Relaxed structures: amorphous Sb31As29S30Se10

A learned potential made each cell by melting and quenching, and DFT then relaxed it at 0 K.

A cell of the glass, with its volume free (29 As, 30 S, 31 Sb and 10 Se atoms), relaxed in r2SCAN+rVV10:
100
Lattice="14.144 0 0 0 14.144 0 0 0 14.144" pbc="T T T"
As 11.288 10.57 0.199
Sb 5.366 1.085 0.281
As 9.834 12.594 0.37
S 4.959 12.759 0.381
Sb 1.605 13.784 0.641
As 12.179 3.719 0.725
Sb 13.192 7.92 0.749
S 7.614 0.77 1.086
Sb 10.154 5.566 1.201
As 9.481 9.231 1.164
S 7.209 6.892 1.305
As 7.955 11.221 1.253
As 2.654 9.993 1.414
As 0.202 10.297 1.545
Se 0.902 6.332 1.666
Se 13.657 0.389 1.948
S 8.823 3.676 2.027
Sb 0.491 2.859 2.164
As 5.528 5.855 2.368
As 2.661 12.164 2.59
Se 2.758 1.568 3.224
S 12.247 7.661 3.296
S 5.628 9.669 3.332
S 6.039 13.181 3.503
Sb 4.034 7.792 3.553
Sb 10.333 9.055 3.723
S 11.598 11.182 3.671
Sb 3.564 3.842 4.01
Sb 0.397 11.665 3.952
S 9.318 13.641 4.014
Sb 11.215 1.516 4.137
S 5.872 3.064 4.478
Sb 4.604 11.544 4.546
Sb 6.876 5.367 4.599
S 13.274 3.023 4.914
Se 1.808 9.749 4.953
Sb 7.32 0.08 5.337
S 9.583 2.892 5.394
Sb 12.333 5.162 5.624
S 0.398 6.185 5.672
S 12.261 0.093 5.833
Sb 10.79 12.275 5.764
Sb 13.816 8.55 6.108
Sb 4.855 6.738 6.215
S 2.956 4.006 6.396
S 6.696 8.345 6.626
As 1.739 0.731 6.697
As 4.218 0.611 6.768
S 7.354 12.264 6.871
Sb 5.098 3.109 7.302
S 12.831 11.266 7.282
Sb 9.908 2.672 7.818
S 8.722 4.831 7.781
Se 11.586 7.714 7.813
S 12.373 4.17 8.033
Sb 2.094 12.462 7.956
S 7.526 1.541 8.547
Sb 10.968 10.302 8.537
As 1.241 2.096 8.671
As 0.583 8.634 8.698
Se 2.92 9.481 8.916
S 10.219 13.232 8.922
As 4.358 13.618 8.91
Se 1.295 6.327 8.962
Sb 6.454 8.564 9.051
Sb 7.628 13.318 9.113
As 13.707 0.499 9.488
S 5.338 6.454 9.643
Sb 11.843 5.922 9.697
S 4.185 3.258 9.799
As 9.126 5.356 9.945
Se 8.755 7.74 10.015
S 0.922 12.892 10.091
Sb 2.969 1.147 10.475
Sb 3.139 7.399 10.472
As 12.275 10.818 10.843
As 11.14 13.111 11.015
Sb 6.334 3.209 11.245
As 8.758 10.504 11.495
Se 5.508 11.075 11.462
As 11.567 2.638 11.615
As 13.562 1.198 11.874
S 5.9 0.918 11.964
As 0.776 3.29 12.146
As 10.823 9.433 12.232
As 9.025 12.808 12.235
As 12.824 4.587 12.646
As 3.874 12.427 12.593
S 0.491 8.006 12.682
S 9.408 5.325 13.068
Sb 6.425 6.517 13.095
As 2.362 10.526 13.116
S 5.228 4.3 13.183
Sb 6.961 9.828 13.292
Sb 2.023 6.256 13.408
As 0.24 11.754 13.672
As 11.007 1.79 13.873
Sb 8.526 2.775 13.897
Se 4.176 7.677 13.975
S 1.808 2.889 14.096

A cell of the glass, with its volume free (29 As, 30 S, 31 Sb and 10 Se atoms), relaxed in r2SCAN+rVV10:
100
Lattice="14.086 0 0 0 14.086 0 0 0 14.086" pbc="T T T"
S 3.819 0.107 0.042
Sb 1.733 12.859 0.094
S 9.487 10.484 0.581
Se 3.208 4.971 0.733
Sb 6.474 2.069 0.9
S 5.745 11.183 0.873
Sb 1.232 6.711 1.088
As 9.062 1.487 1.422
S 7.02 4.415 1.448
S 4.733 7.89 1.448
Se 13.335 5.046 1.475
As 12.562 0.453 1.586
As 1.8 2.167 1.909
Se 8.393 7.125 2.103
Sb 13.653 10.84 2.148
As 0.812 14.053 2.311
Sb 9.86 4.918 2.635
S 13.284 8.625 2.595
Sb 10.031 9.122 2.582
Sb 8.728 13.241 2.648
Sb 4.494 5.896 2.888
As 11.478 12.638 2.924
Sb 5.279 9.735 2.98
S 12.139 1.985 3.17
S 5.475 2.165 3.158
S 2.85 10.268 3.261
Sb 0.007 3.532 3.428
Sb 4.239 0.079 3.605
S 2.107 6.262 3.759
S 8.24 10.309 3.804
S 8.36 4.028 4.383
S 11.332 5.815 4.461
As 7.924 0.704 4.682
As 6.272 12.944 5.035
S 11.792 13.08 5.071
S 5.073 7.722 5.177
As 2.941 11.349 5.248
S 0.716 11.599 5.357
Sb 0.123 14.057 5.483
Se 2.947 1.166 5.568
Sb 1.003 7.59 5.611
As 7.253 7.463 5.714
S 11.118 9.577 5.711
Sb 9.127 11.052 5.98
Sb 9.916 4.713 6.155
Sb 3.499 4.623 6.391
Se 11.359 2.59 6.46
Sb 9.615 0.693 6.89
As 6.067 2.116 6.989
Sb 3.157 9.174 6.979
As 1.024 5.328 7.095
As 10.867 7.823 7.085
As 7.434 9.394 7.254
As 6.978 5.659 7.426
Sb 5.203 13.711 7.35
S 13.739 14.063 7.914
Se 12.974 8.462 8.103
Sb 12.979 11.682 8.2
As 4.029 2.772 8.259
As 4.738 6.152 8.336
S 7.324 12.734 8.292
As 8.026 2.325 8.445
S 1.493 10.156 8.627
As 9.226 8.711 8.75
S 10.542 11.972 8.86
As 1.652 6.436 9.197
As 1.192 2.662 9.269
As 8.411 6.439 9.325
Sb 5.308 8.63 9.481
S 4.499 11.468 9.73
Sb 8.11 0.17 10.035
As 4.686 4.359 10.026
Sb 13.214 6.809 10.108
Se 13.18 3.134 10.517
As 2.238 4.51 10.628
S 13.467 11.698 10.638
Sb 2.257 0.634 10.663
S 6.92 7.177 10.811
Sb 2.494 10.481 10.838
S 5.919 0.475 11.113
As 12.395 1.003 11.227
S 3.683 8.349 11.308
Sb 11.065 11.706 11.253
Sb 9.935 4.002 11.372
Se 10.668 9.134 11.515
S 7.572 11.213 11.777
Sb 5.363 12.301 11.933
S 7.615 3.604 12.034
As 0.142 8.389 11.994
As 0.434 0.61 12.609
Sb 3.49 2.204 12.802
S 0.382 6.301 12.802
As 11.18 2.169 13.018
Se 10.099 5.835 13.235
Se 9.482 0.506 13.342
Sb 7.495 5.703 13.428
As 12.204 8.875 13.379
As 1.038 2.775 13.708
Sb 7.323 9.722 13.767
S 12.817 11.024 13.84

A cell of the glass, with its volume free (29 As, 30 S, 31 Sb and 10 Se atoms), relaxed in r2SCAN+rVV10:
100
Lattice="14.1162 0 0 0 14.1162 0 0 0 14.1162" pbc="T T T"
S 5.145 0.976 0.129
Se 13.767 1.195 0.066
As 11.155 4.764 0.134
S 8.866 13.867 0.173
Sb 5.142 3.465 0.274
S 9.449 9.16 0.582
As 1.393 13.77 0.745
Sb 2.004 9.818 0.914
As 12.421 11.581 0.93
Sb 6.598 13.181 0.858
Sb 0.978 4.374 1.21
As 7.81 6.194 1.585
As 8.846 2.496 1.838
S 3.242 3.532 1.889
As 10.231 6 2.032
Se 3.827 11.384 1.994
S 4.221 7.639 2.127
As 6.922 3.964 2.3
As 14.041 13.737 2.731
As 11.972 2.323 2.763
As 1.218 6.643 2.814
As 12.962 10.278 2.973
Sb 4.183 0.571 3.307
S 6.951 9.872 3.288
As 10.152 3.922 3.356
Se 6.756 13.87 3.397
As 14.061 3.433 3.586
As 4.639 5.905 3.574
S 13.198 6.378 3.582
Sb 4.557 9.511 3.752
As 0.746 11.65 3.782
As 1.255 1.354 3.912
S 10.303 8.833 4.172
Sb 10.705 11.214 4.158
As 2.404 5.193 4.44
Sb 7.956 8.19 4.743
As 11.447 1.042 4.825
S 4.848 2.465 4.762
S 3.292 13.341 5.302
Sb 8.977 2.028 5.359
S 5.252 7.134 5.377
S 1.171 8.745 5.528
Sb 13.22 7.431 5.814
Sb 5.362 12.201 5.991
Sb 13.658 12.627 5.955
As 0.583 1.055 6.275
As 12.701 2.553 6.387
S 11.668 11.326 6.47
Sb 2.516 6.777 6.563
Sb 3.696 1.769 6.79
S 7.708 9.517 6.83
Se 9.734 3.91 7
Sb 6.284 4.751 7.083
S 9.185 0.343 7.212
S 0.284 5.78 7.223
S 3.882 4.272 7.516
As 5.752 0.159 7.86
S 0.858 12.015 7.887
Sb 9.799 8.609 8.094
S 12.349 1.722 8.466
Sb 0.192 9.694 8.497
Sb 4.148 11.253 8.536
Sb 6.134 7.146 8.738
Sb 7.985 11.932 8.749
Sb 9.869 2.031 8.856
Se 6.776 2.994 9.031
Se 2.67 9.21 9.297
Sb 11.978 5.44 9.387
S 8.466 7.079 9.492
S 9.886 10.602 9.58
As 3.984 13.732 9.577
S 11.83 7.784 9.923
As 6.126 10.518 10.143
Sb 12.649 12.858 10.118
As 3.197 3.116 10.289
Sb 2.823 5.826 10.311
S 8.413 13.693 10.472
S 0.684 13.895 10.8
Se 13.679 10.601 10.873
As 5.589 3.556 11.009
Se 10.139 4.451 10.986
As 5.378 6.049 11.017
S 13.73 5.121 11.102
Sb 5.51 12.743 11.591
Sb 0.107 1.931 11.746
Sb 0.106 7.442 11.734
S 2.454 2.451 12.326
S 3.345 11.874 12.33
S 11.563 13.361 12.321
Sb 9.323 12.37 12.365
As 10.153 6.25 12.572
Sb 3.905 9.486 12.696
Se 2.297 6.366 12.814
Sb 7.891 8.747 12.777
As 7.766 6.061 13.244
Sb 11.474 9.683 13.351
As 0.469 11.711 13.824
S 9.703 3.037 13.949
S 5.993 9.761 14.027
Se 13.113 7.762 14.092

A cell of the glass, with its volume free (29 As, 30 S, 31 Sb and 10 Se atoms), relaxed in r2SCAN+rVV10:
100
Lattice="13.9809 0 0 0 13.9809 0 0 0 13.9809" pbc="T T T"
As 4.114 12.91 0.28
Sb 11.18 11.056 0.524
S 7.387 1.488 0.624
Sb 10.862 3.471 0.689
As 3.933 1.32 0.898
As 1.495 1.457 0.856
S 10.426 13.4 0.861
Sb 7.971 13.114 1.197
As 12.755 5.265 1.398
S 9.116 10.021 1.473
As 2.442 11.531 1.469
S 5.385 4.326 1.609
Sb 0.296 13.103 1.617
As 12.785 8.421 1.937
Sb 10.11 7.78 1.952
As 4.865 8.269 2.021
As 5.817 10.52 2.291
Sb 0.597 3.539 2.431
S 12.541 10.597 2.645
S 12.547 2.186 2.818
Sb 6.691 2.568 2.763
Se 9.083 4.512 2.789
S 4.521 1.041 3.038
Sb 2.322 8.139 2.972
Sb 5.49 6.022 3.514
S 2.987 5.919 3.788
Sb 3.839 11.738 3.772
S 7.689 13.474 3.775
Se 13.077 7.445 4.14
S 11.787 13.336 4.228
S 7.661 8.025 4.341
As 7.08 10.066 4.358
S 1.339 0.222 4.47
As 8.931 11.785 4.54
Sb 9.831 2.859 4.636
Sb 13.128 1.2 5.041
Sb 10.788 8.412 5.026
Se 3.049 9.574 5.014
Sb 2.856 1.875 5.633
Sb 11.652 4.741 5.937
S 7.866 3.557 6.015
As 13.663 10.456 5.951
As 11.799 12.097 6.129
S 9.911 6.409 6.191
As 5.98 10.816 6.486
Se 4.338 0.087 6.682
S 5.91 6.44 6.767
As 7.951 12.351 6.784
As 4.76 4.531 7.034
Se 10.416 1.085 7.408
As 12.091 9.212 7.403
As 13.28 13.466 7.593
Se 2.693 5.627 7.653
As 13.604 7.364 7.721
As 0.997 11.684 7.731
As 7.213 9.111 7.775
Sb 4.088 7.838 7.856
Sb 7.863 2.065 7.972
Sb 0.733 2.189 8.082
Se 9.072 10.644 8.115
Sb 11.559 3.386 8.563
S 5.782 3.879 9.003
Sb 4.032 1.228 9.096
As 1.168 8.675 9.223
Se 4.626 11.496 9.24
Sb 11.052 13.141 9.217
S 1.753 0.337 9.339
As 12.22 6.311 9.592
As 9.17 3.638 9.726
As 13.791 10.688 9.672
S 10.475 7.683 9.797
S 0.762 3.855 10.045
Sb 7.075 5.86 10.031
S 4.865 7.363 10.171
Sb 6.257 9.78 10.381
Se 8.259 13.891 10.412
S 11.844 0.806 10.822
As 4.93 13.25 10.837
Sb 2.871 4.617 11.045
As 0.161 7.221 11.036
S 10.025 10.837 11.629
Sb 9.702 1.755 11.652
S 3.54 2.352 11.801
Sb 1.301 1.253 12.099
S 6.489 4.612 12.064
Sb 7.822 11.914 12.079
As 2.853 12.996 12.146
S 7.767 7.845 12.221
Sb 10.291 8.377 12.224
S 13.117 8.792 12.226
Sb 1.112 10.753 12.159
Se 4.477 9.951 12.674
S 12.72 3.018 12.778
S 10.006 5.043 12.877
As 13.419 5.133 13.016
S 13.607 12.539 13.205
Sb 4.547 7.553 13.401
As 1.871 4.928 13.602
S 2.085 7.194 13.739
Sb 7.874 5.881 13.772

A cell of the glass, with its volume free (29 As, 30 S, 31 Sb and 10 Se atoms), relaxed in r2SCAN+rVV10:
100
Lattice="14.0532 0 0 0 14.0532 0 0 0 14.0532" pbc="T T T"
Sb 2.028 0.858 0.138
S 5.659 1.947 0.093
S 12.587 9.888 0.336
As 2.479 7.907 0.54
S 2.473 4.574 0.669
As 5.822 10.106 0.963
Sb 6.151 4.099 1.239
As 0.327 13.081 1.23
Sb 7.117 0.271 1.258
As 2.097 11.356 1.421
S 11.539 0.54 1.916
Sb 10.872 9.004 2.01
S 11.373 4.15 2.309
Sb 13.403 5.593 2.337
Sb 3.743 8.846 2.71
S 8.551 11.899 2.661
Se 5.012 13.493 2.713
S 0.594 2.407 2.796
S 4.768 6.611 2.951
Sb 2.81 5.108 3.103
Se 7.999 1.795 3.189
Se 4.571 3.249 3.19
As 0.548 10.148 3.256
S 12.334 7.547 3.355
Sb 6.272 11.244 3.361
Sb 1.388 0.141 3.473
Sb 12.287 2.211 3.536
Se 11.724 10.967 3.604
As 8.256 8.487 3.835
S 1.592 8.267 3.888
Sb 9.767 12.281 4.772
Sb 6.082 1.264 4.903
As 8.119 6.4 5.075
As 13.498 13.396 5.129
As 0.908 11.425 5.462
As 8.743 9.917 5.707
Se 13.55 4.703 5.833
As 5.425 8.505 5.774
Sb 9.491 3.195 5.929
S 7.209 13.3 5.904
S 2.276 1.42 6.084
S 3.481 5.506 6.197
As 10.31 6.614 6.182
S 7.126 2.906 6.549
As 3.138 9.059 6.619
Sb 12.889 10.001 6.771
As 0.314 0.911 6.956
As 6.51 6.612 7.012
Sb 14.027 6.907 7.029
As 6.654 10.198 7.114
Sb 3.096 12.556 7.102
Se 10.47 1.091 7.171
As 9.96 8.666 7.47
Sb 3.613 3.396 7.622
As 2.635 6.87 7.785
As 9.77 4.941 7.936
S 11.732 11.935 7.916
Sb 8.03 0.464 7.976
Sb 12.288 4.001 8.345
As 7.674 8.31 8.374
S 3.391 10.462 8.423
Se 1.088 13.296 8.55
S 1.47 3.714 8.749
Se 5.023 0.151 8.753
S 13.982 9.486 8.914
S 12.995 6.218 9.15
S 8.574 12.307 9.079
S 4.587 4.358 9.81
Sb 6.24 11.97 9.837
Sb 12.761 11.311 10.062
As 7.641 2.43 10.466
S 6.898 6.025 10.788
S 11.59 3.48 10.989
Sb 2.431 4.531 10.959
S 1.94 6.974 11.044
Sb 8.497 7.836 11.062
Sb 4.176 8.077 11.106
Sb 13.973 1.143 11.229
Sb 5.171 1.498 11.154
S 10.98 9.932 11.197
As 10.359 5.254 11.399
S 6.963 9.797 11.552
As 8.76 0.555 11.694
As 3.253 10.571 11.775
Se 2.062 13.769 11.833
As 6.488 13.369 12.126
Sb 7.95 4.354 12.332
S 12.162 13.982 12.418
As 12.435 8.677 12.478
S 0.382 2.483 13.259
As 4.283 4.975 13.508
As 1.533 9.91 13.488
S 9.082 1.668 13.626
As 4.686 7.444 13.636
Sb 11.158 6.571 13.7
Sb 8.146 10.182 13.716
Sb 4.46 11.97 13.724
Sb 11.65 1.897 13.864
S 13.506 5.892 13.946
Se 8.262 7.633 13.888

A cell of the glass, with its volume free (29 As, 30 S, 31 Sb and 10 Se atoms), relaxed in r2SCAN+rVV10:
100
Lattice="14.037 0 0 0 14.037 0 0 0 14.037" pbc="T T T"
As 2.146 13.72 0.278
As 9.942 11.292 0.537
As 1.244 2.925 0.632
As 7.183 2.351 0.818
As 0.353 5.238 0.934
Se 7.808 8.559 0.995
As 4.361 0.14 1.399
As 3.543 3.553 1.442
Sb 6.156 10.628 1.415
As 10.721 4.478 1.504
Sb 13.436 11.334 1.524
As 11.404 2.113 1.743
As 8.947 13.094 1.932
S 0.738 9.207 1.975
S 11.583 8.064 2.117
S 0.88 13.274 2.099
S 3.822 7.149 2.167
Sb 6.078 6.145 2.519
As 6.943 3.567 2.91
As 3.401 1.692 3.113
As 13.36 4.971 3.132
Sb 9.413 8.698 3.135
S 7.521 11.805 3.143
As 13.265 2.511 3.43
As 10.873 13.487 3.552
As 9.846 1.72 3.67
As 5.701 1.82 4.033
S 9.222 6.346 3.953
S 4.951 9.733 4.364
Sb 2.868 11.016 4.458
Sb 1.479 5.753 4.587
S 11.442 10.212 4.708
S 5.614 6.111 4.945
As 11.457 3.011 5.084
S 13.959 12.812 5.141
S 3.813 13.17 5.191
Sb 9.79 11.872 5.444
Se 13.65 7.314 5.553
S 1.428 3.653 5.912
Sb 7.9 6.436 6.001
Se 7.879 9.069 6.11
Sb 6.12 13.264 6.139
S 8.026 3.006 6.257
Sb 5.54 3.099 6.402
Sb 13.106 10.928 6.527
As 11.552 1.148 6.686
Sb 5.292 9.022 6.68
S 2.377 10.157 6.74
Sb 0.197 0.563 6.879
S 2.871 6.686 7.218
S 11.204 12.165 7.482
S 5.172 0.963 7.644
Se 10.635 5.319 7.557
Sb 0.669 7.729 7.872
As 5.474 11.32 8.007
Sb 2.143 4.504 8.152
Sb 2.686 12.164 8.323
Sb 8.708 3.792 8.537
S 11.813 8.717 8.501
S 14 5.487 8.725
Se 8.599 13.584 8.674
As 10.996 2.357 8.788
Sb 9.368 9.918 8.81
Se 0.048 12.766 8.767
S 0.391 2.188 9.513
S 5.826 5.334 9.463
S 6.815 10.636 9.627
Sb 10.943 6.825 9.712
S 8.664 7.727 9.767
Sb 4.781 7.527 9.914
As 10.27 0.404 10.131
S 2.434 10.475 10.121
Sb 6.502 13.811 10.264
Se 3.321 0.091 10.751
S 7.05 2.122 10.811
Sb 12.631 3.52 10.765
Se 2.718 6.287 10.942
Sb 4.376 4.249 11.174
S 10.172 10.607 11.152
Sb 11.822 12.358 11.155
Sb 0.833 0.823 11.576
Se 9.522 4.292 11.642
Sb 3.949 11.708 11.622
Sb 9.106 1.646 12.223
S 12.168 1.663 12.23
As 6.261 7.644 12.172
S 1.515 3.111 12.437
S 7.344 13.412 12.587
Sb 7.75 10.97 13.043
As 0.241 11.097 13.025
S 4.611 8.885 13.2
As 5.478 5.603 13.339
Se 11.156 13.143 13.598
As 12.271 5.066 13.694
Sb 0.435 8.47 13.697
Sb 11.564 7.7 13.755
As 4.837 2.103 13.925
As 2.559 11.362 13.856
Sb 8.493 4.708 14.03
As 3.461 7 14.001
